Relaxed structures: I41/amd YSi2(001) on Fddd Sc2S3(111)

9 cells of YSi2(001) on 2 of Sc2S3(111), with [010] along [01-1]; the film is strained by +3.6% and +0.0% in the plane and −2.6% along its normal. The learned potential PET-MAD placed the film on the substrate, for up to three pairs of terminations. DFT then relaxed up to 6 Å on each side of the interface, with the rest of the substrate held and the rest of the film rigid, and the same atoms of each slab alone.

The interface (96 S, 64 Sc, 72 Si and 36 Y atoms), relaxed in r2SCAN+rVV10:
268
Lattice="-4.2301 11.4297 0 -12.7411 0 0 0 0 50.4" pbc="T T F"
S -11.232 8.367 6.516
S -4.861 8.367 6.516
S -12.538 0.517 7.631
S -6.167 0.517 7.631
Sc -11.521 6.447 7.817
Sc -5.15 6.447 7.817
S -9.51 2.327 8.15
S -3.139 2.327 8.15
Sc -11.337 9.824 8.478
Sc -4.966 9.824 8.478
S -12.62 4.271 8.569
S -6.25 4.271 8.569
S -9.439 5.975 9.075
S -3.069 5.975 9.075
Sc -10.592 0.36 9.176
Sc -4.221 0.36 9.176
Sc -7.364 1.959 9.329
Sc -0.994 1.959 9.329
S -12.58 7.724 9.611
S -6.209 7.724 9.611
Sc -10.478 3.767 9.969
Sc -4.107 3.767 9.969
S -15.8 9.528 10.054
S -9.429 9.528 10.054
S -12.568 11.221 10.293
S -6.197 11.221 10.293
Sc -13.662 5.56 10.529
Sc -7.292 5.56 10.529
S -11.679 1.648 10.949
S -5.308 1.648 10.949
Sc -10.486 7.328 11.019
Sc -4.116 7.328 11.019
S -8.384 3.444 11.376
S -2.013 3.444 11.376
S -11.526 5.164 11.894
S -5.156 5.164 11.894
Sc -10.544 10.919 11.932
Sc -4.174 10.919 11.932
S -14.817 6.867 12.422
S -8.447 6.867 12.422
S -11.507 8.75 12.89
S -5.136 8.75 12.89
Sc -9.454 4.702 13.368
Sc -3.084 4.702 13.368
S -14.788 10.456 13.427
S -8.418 10.456 13.427
S -7.339 0.744 13.916
S -0.969 0.744 13.916
Sc -9.454 8.292 14.347
Sc -3.084 8.292 14.347
S -10.525 2.616 14.427
S -4.154 2.616 14.427
Sc -12.639 10.021 14.819
Sc -6.269 10.021 14.819
S -13.743 4.345 14.879
S -7.373 4.345 14.879
Sc -11.595 0.422 15.319
Sc -5.224 0.422 15.319
S -10.462 6.086 15.282
S -4.091 6.086 15.282
Sc -8.409 2.181 15.799
Sc -2.039 2.181 15.799
S -13.773 7.946 15.835
S -7.402 7.946 15.835
S -10.491 9.688 16.239
S -4.12 9.688 16.239
Sc -11.595 4.012 16.299
Sc -5.224 4.012 16.299
S -13.71 11.417 16.691
S -7.339 11.417 16.691
Sc -14.78 5.741 16.77
Sc -8.409 5.741 16.77
S -12.665 1.859 17.202
S -6.294 1.859 17.202
S -9.446 3.577 17.691
S -3.076 3.577 17.691
Sc -14.78 9.331 17.75
Sc -8.409 9.331 17.75
S -12.728 5.283 18.228
S -6.357 5.283 18.228
S -9.417 7.166 18.696
S -3.046 7.166 18.696
Sc -13.735 3.118 19.174
Sc -7.365 3.118 19.174
S -12.698 8.871 19.233
S -6.328 8.871 19.233
S -15.85 10.59 19.722
S -9.48 10.59 19.722
S -8.435 1.032 20.233
S -2.064 1.032 20.233
Sc -13.735 6.707 20.153
Sc -7.365 6.707 20.153
Sc -10.55 8.436 20.625
Sc -4.179 8.436 20.625
S -11.654 2.76 20.684
S -5.283 2.76 20.684
S -8.372 4.502 21.088
S -2.002 4.502 21.088
Sc -13.735 10.268 21.125
Sc -7.365 10.268 21.125
Sc -12.69 0.596 21.605
Sc -6.32 0.596 21.605
S -11.683 6.362 21.641
S -5.312 6.362 21.641
S -14.772 8.104 22.045
S -8.401 8.104 22.045
Sc -9.505 2.428 22.104
Sc -3.135 2.428 22.104
S -11.62 9.832 22.497
S -5.249 9.832 22.497
Sc -12.69 4.157 22.576
Sc -6.32 4.157 22.576
S -10.575 0.274 23.008
S -4.205 0.274 23.008
S -7.356 1.993 23.496
S -0.986 1.993 23.496
Sc -12.69 7.746 23.556
Sc -6.32 7.746 23.556
S -10.638 3.698 24.034
S -4.268 3.698 24.034
S -13.694 5.57 24.5
S -7.331 5.58 24.501
Sc -5.283 1.534 24.949
Sc -11.659 1.537 24.966
S -10.606 7.252 25.016
S -4.242 7.288 25.028
S -13.772 9.009 25.487
S -7.395 9.004 25.508
Sc -11.65 5.104 25.945
Sc -5.276 5.147 25.927
S -4.188 10.844 26.023
S -10.553 10.896 26.003
Sc -14.827 6.865 26.373
Sc -8.463 6.864 26.39
S -9.596 1.189 26.488
S -3.154 1.233 26.556
S -12.708 2.889 26.926
S -6.311 2.958 26.862
Sc -11.638 8.723 26.865
Sc -5.3 8.674 26.935
S -9.566 4.765 27.435
S -3.197 4.774 27.411
Sc -14.783 10.432 27.419
Sc -8.425 10.469 27.395
S -12.677 6.514 27.834
Sc -0.981 0.675 27.881
Sc -7.476 0.834 27.873
S -6.309 6.499 27.879
Sc -10.648 2.591 28.344
Sc -4.327 2.655 28.253
S -3.117 8.239 28.263
S -9.537 8.278 28.263
S -12.681 10.092 28.706
S -6.384 10.059 28.773
S -5.277 0.552 29.18
Sc -10.566 6.194 29.231
S -11.643 0.395 29.321
Sc -4.175 6.21 29.281
Si -8.707 2.046 30.169
S -11.371 4.007 30.391
S -5.087 3.957 30.391
Si -2.071 5.025 30.756
Si -12.685 6.103 30.992
Si -7.115 3.318 31.083
Si -1.862 0.768 31.162
Si -8.484 6.933 31.16
Si -4.702 8.254 31.226
Si -13.534 9.584 31.188
Si -9.833 10.764 31.18
Y -16.154 10.834 31.954
Y -7.26 9.558 32.099
Y -13.272 3.176 32.315
Y -4.38 1.916 32.362
Y -9.537 4.395 32.382
Y -11.044 8.338 32.356
Y -8.035 0.592 32.471
Y -5.898 5.8 32.472
Y -14.914 7.292 32.509
Si -3.127 4.543 33.008
Si -10.762 1.84 33.335
Si -1.782 0.647 33.422
Si -6.935 3.185 33.45
Si -12.261 5.799 33.386
Si -8.51 7.027 33.456
Si -4.725 8.378 33.503
Si -13.612 9.63 33.51
Si -9.765 10.8 33.487
Si -12.636 1.281 34.636
Si -8.891 2.534 34.615
Si -4.96 3.882 34.564
Si -14.173 5.109 34.602
Si -3.657 0.004 34.659
Si -10.379 6.342 34.65
Si -6.622 7.692 34.658
Si -15.546 9.046 34.674
Si -11.665 10.153 34.683
Y -10.079 0.04 35.838
Y -6.294 1.294 35.823
Y -2.553 2.576 35.811
Y -11.497 3.805 35.805
Y -7.726 5.077 35.814
Y -3.985 6.375 35.816
Y -12.948 7.65 35.828
Y -5.383 10.2 35.807
Y -9.155 8.893 35.852
Si -3.738 0.021 36.945
Si -12.702 1.291 36.945
Si -8.925 2.561 36.945
Si -5.148 3.831 36.945
Si -14.112 5.101 36.945
Si -10.335 6.371 36.945
Si -6.558 7.641 36.945
Si -15.522 8.911 36.945
Si -11.745 10.181 36.945
Si -8.211 0.66 38.112
Si -4.434 1.93 38.112
Si -13.398 3.2 38.112
Si -9.621 4.47 38.112
Si -5.844 5.739 38.112
Si -14.808 7.009 38.112
Si -11.031 8.279 38.112
Si -7.254 9.549 38.112
Si -16.218 10.819 38.112
Y -1.843 0.657 39.241
Y -10.807 1.927 39.241
Y -7.03 3.197 39.241
Y -3.253 4.467 39.241
Y -12.217 5.737 39.241
Y -8.44 7.007 39.241
Y -4.663 8.277 39.241
Y -13.627 9.547 39.241
Y -9.85 10.817 39.241
Si -8.212 0.657 40.406
Si -4.435 1.927 40.406
Si -13.399 3.197 40.406
Si -9.622 4.467 40.406
Si -5.845 5.737 40.406
Si -14.809 7.006 40.406
Si -11.032 8.277 40.406
Si -7.255 9.546 40.406
Si -16.219 10.816 40.406
Si -10.102 0.025 41.632
Si -6.325 1.295 41.632
Si -2.548 2.565 41.632
Si -11.512 3.835 41.632
Si -7.735 5.105 41.632
Si -3.958 6.375 41.632
Si -12.922 7.644 41.632
Si -9.145 8.914 41.632
Si -5.368 10.184 41.632
Y -3.73 0.019 42.823
Y -12.694 1.289 42.823
Y -8.917 2.559 42.823
Y -5.14 3.829 42.823
Y -14.104 5.099 42.823
Y -10.327 6.369 42.823
Y -6.55 7.639 42.823
Y -15.514 8.909 42.823
Y -11.737 10.179 42.823
Si -10.104 0.016 43.91
Si -6.327 1.286 43.91
Si -2.55 2.556 43.91
Si -11.514 3.826 43.91
Si -7.737 5.096 43.91
Si -3.96 6.366 43.91
Si -12.924 7.636 43.91
Si -9.147 8.906 43.91
Si -5.37 10.176 43.91

The strained slab of I41/amd YSi2(001) alone (72 Si and 36 Y atoms), relaxed in r2SCAN+rVV10:
108
Lattice="-4.2301 11.4297 0 -12.7411 0 0 0 0 25.92" pbc="T T F"
Si -1.858 0.659 6.61
Si -10.822 1.929 6.61
Si -7.045 3.199 6.61
Si -3.268 4.469 6.61
Si -12.232 5.738 6.61
Si -8.455 7.009 6.61
Si -4.678 8.279 6.61
Si -13.642 9.549 6.61
Si -9.865 10.818 6.61
Y -8.228 0.66 7.724
Y -4.451 1.93 7.724
Y -13.415 3.199 7.724
Y -9.638 4.47 7.724
Y -5.861 5.739 7.724
Y -14.825 7.01 7.724
Y -11.049 8.279 7.724
Y -7.271 9.549 7.724
Y -16.235 10.819 7.724
Si -1.858 0.661 8.875
Si -10.822 1.932 8.875
Si -7.045 3.201 8.875
Si -3.268 4.472 8.875
Si -12.232 5.741 8.875
Si -8.455 7.011 8.875
Si -4.678 8.281 8.875
Si -13.642 9.551 8.875
Si -9.865 10.821 8.875
Si -3.745 0.023 10.092
Si -12.709 1.293 10.092
Si -8.932 2.563 10.092
Si -5.155 3.833 10.092
Si -14.119 5.103 10.092
Si -10.342 6.373 10.092
Si -6.565 7.643 10.092
Si -15.529 8.913 10.092
Si -11.752 10.183 10.092
Y -10.116 0.024 11.266
Y -6.339 1.294 11.266
Y -2.562 2.564 11.266
Y -11.527 3.834 11.266
Y -7.749 5.104 11.266
Y -3.972 6.374 11.266
Y -12.937 7.644 11.266
Y -9.159 8.914 11.266
Y -5.382 10.184 11.266
Si -3.75 0.024 12.374
Si -12.714 1.294 12.374
Si -8.937 2.564 12.374
Si -5.16 3.834 12.374
Si -14.124 5.104 12.374
Si -10.347 6.374 12.374
Si -6.57 7.644 12.374
Si -15.534 8.914 12.374
Si -11.757 10.184 12.374
Si -8.223 0.663 13.542
Si -4.446 1.933 13.542
Si -13.411 3.203 13.542
Si -9.633 4.473 13.542
Si -5.856 5.743 13.542
Si -14.82 7.013 13.542
Si -11.044 8.283 13.542
Si -7.266 9.553 13.542
Si -16.231 10.823 13.542
Y -1.855 0.661 14.67
Y -10.819 1.931 14.67
Y -7.042 3.201 14.67
Y -3.265 4.471 14.67
Y -12.229 5.741 14.67
Y -8.452 7.011 14.67
Y -4.675 8.281 14.67
Y -13.639 9.551 14.67
Y -9.862 10.82 14.67
Si -8.224 0.66 15.836
Si -4.447 1.93 15.836
Si -13.411 3.2 15.836
Si -9.634 4.47 15.836
Si -5.857 5.74 15.836
Si -14.821 7.01 15.836
Si -11.044 8.28 15.836
Si -7.267 9.55 15.836
Si -16.231 10.82 15.836
Si -10.114 0.028 17.061
Si -6.337 1.298 17.061
Si -2.56 2.568 17.061
Si -11.524 3.838 17.061
Si -7.747 5.108 17.061
Si -3.97 6.378 17.061
Si -12.934 7.648 17.061
Si -9.157 8.918 17.061
Si -5.38 10.188 17.061
Y -3.742 0.022 18.253
Y -12.706 1.292 18.253
Y -8.929 2.562 18.253
Y -5.152 3.832 18.253
Y -14.116 5.102 18.253
Y -10.339 6.372 18.253
Y -6.562 7.642 18.253
Y -15.526 8.912 18.253
Y -11.749 10.182 18.253
Si -10.116 0.02 19.339
Si -6.339 1.29 19.339
Si -2.562 2.56 19.339
Si -11.526 3.829 19.339
Si -7.749 5.099 19.339
Si -3.972 6.369 19.339
Si -12.936 7.639 19.339
Si -9.159 8.909 19.339
Si -5.382 10.179 19.339
